Relaxed structures: TeS2

Sheets with different numbers of (100) layers were taken from layered TeS2, stacked as in the bulk. Each sheet stands free in vacuum, and its atoms and in-plane lattice relaxed.

TeS2 (C2), relaxed in HSE06+D3 (VASP):
{"group": "C2", "cell": {"a": 8.444, "b": 4.361, "c": 4.814, "beta": 90.29}, "sites": [["S", "4c", 0.0897, 0.3511, 0.3565], ["Te", "2a", 0, 0, 0]]}

A sheet of TeS2 (C2), 1 layer, relaxed in HSE06+D3 (VASP):
3
Lattice="4.801 0 0 0 4.3375 0 0 0 14.5488" pbc="T T F"
S 3.086 2.817 6.508
Te 0 4.333 7.274
S 1.715 2.817 8.04

A sheet of TeS2 (C2), 1 layer, relaxed in rev-vdW-DF2 (VASP) (doubtful: it relaxed to a cell whose proportions differ from the given one's by over 8%):
3
Lattice="4.8835 0 0 0 3.9166 0 0 0 14.5488" pbc="T T F"
S 3.118 2.454 6.479
Te 0 0.176 7.274
S 1.765 2.454 8.07

A sheet of TeS2 (C2), 1 layer, relaxed in r2SCAN+D3(BJ) (VASP):
3
Lattice="4.8633 0 0 0 4.088 0 0 0 14.5488" pbc="T T F"
S 3.112 2.618 6.496
Te 0 0.07 7.274
S 1.751 2.618 8.052

A sheet of TeS2 (C2), 2 layers, relaxed in HSE06+D3 (VASP):
6
Lattice="4.8039 0 0 0 4.3493 0 0 0 18.3682" pbc="T T F"
S 3.135 2.836 6.251
Te 0.048 4.347 7.034
S 1.758 2.811 7.777
S 3.103 0.637 10.591
Te 0.009 2.172 11.334
S 1.726 0.661 12.117

A sheet of TeS2 (C2), 2 layers, relaxed in rev-vdW-DF2 (VASP):
6
Lattice="4.922 0 0 0 3.9525 0 0 0 18.3682" pbc="T T F"
S 3.119 2.495 6.39
Te 4.897 0.161 7.197
S 1.742 2.474 7.972
S 3.239 0.498 10.396
Te 0.083 2.137 11.172
S 1.862 0.519 11.978

A sheet of TeS2 (C2), 2 layers, relaxed in r2SCAN+D3(BJ) (VASP):
6
Lattice="4.876 0 0 0 4.1134 0 0 0 18.3682" pbc="T T F"
S 3.137 2.649 6.342
Te 0.016 0.067 7.137
S 1.763 2.622 7.889
S 3.171 0.565 10.479
Te 0.042 2.124 11.231
S 1.797 0.592 12.026

A sheet of TeS2 (C2), 4 layers, relaxed in HSE06+D3 (VASP):
12
Lattice="4.8076 0 0 0 4.351 0 0 0 26.0069" pbc="T T F"
S 3.235 2.838 5.815
Te 0.145 4.348 6.594
S 1.857 2.815 7.339
S 3.201 0.645 10.115
Te 0.105 2.176 10.872
S 1.815 0.646 11.632
S 3.164 2.822 14.375
Te 0.067 0.001 15.135
S 1.778 2.821 15.892
S 3.123 0.64 18.668
Te 0.026 2.173 19.413
S 1.744 0.662 20.192

A sheet of TeS2 (C2), 4 layers, relaxed in rev-vdW-DF2 (VASP):
12
Lattice="4.9577 0 0 0 3.9811 0 0 0 26.0069" pbc="T T F"
S 3.125 2.523 6.355
Te 4.912 0.143 7.15
S 1.728 2.499 7.923
S 3.228 0.515 10.275
Te 0.046 2.148 11.057
S 1.821 0.515 11.843
S 3.313 2.506 14.164
Te 0.13 0.157 14.95
S 1.907 2.506 15.732
S 3.406 0.508 18.084
Te 0.222 2.134 18.857
S 2.01 0.532 19.652

A sheet of TeS2 (C2), 4 layers, relaxed in r2SCAN+D3(BJ) (VASP):
12
Lattice="4.8874 0 0 0 4.1425 0 0 0 26.0069" pbc="T T F"
S 3.198 2.675 6.156
Te 0.069 0.062 6.946
S 1.816 2.646 7.696
S 3.222 0.58 10.226
Te 0.083 2.137 10.99
S 1.829 0.58 11.758
S 3.233 2.652 14.249
Te 0.092 0.066 15.017
S 1.84 2.651 15.781
S 3.245 0.575 18.311
Te 0.105 2.133 19.061
S 1.863 0.604 19.851
